Relaxed structures: CuGa2 with Fe on 1 of 7 Cu sites and Sb on 7 of 14 Ga sites

The cell and atoms relaxed within their starting symmetry. The learned potential PET-MAD chose the sites of any additives.

The crystal (Cu6FeGa7Sb7), relaxed in r2SCAN:
21
Lattice="6.6694 0.7668 -0.2922 2.2568 8.1259 -0.8669 2.5803 1.9336 7.4979" pbc="T T T"
Cu 8.377 8.404 -0.738
Ga 8.144 6.028 -0.05
Cu 6.038 7.677 0.063
Sb 5.652 5.045 0.885
Sb 1.479 0.896 1.487
Fe 3.342 6.457 1.489
Ga 7.77 8.559 1.738
Sb 2.785 3.927 2.434
Ga 5.277 7.734 2.65
Cu 7.298 6.193 2.689
Cu 4.937 5.263 3.423
Ga 9.347 7.264 3.667
Sb 5.967 2.788 3.95
Cu 8.418 4.893 4.617
Ga 6.547 6.444 5.012
Ga 9.292 9.239 5.174
Sb 2.711 1.69 5.275
Sb 4.18 5.096 6.008
Cu 5.097 2.623 6.471
Ga 6.574 8.444 6.468
Sb 7.339 4.425 7.016
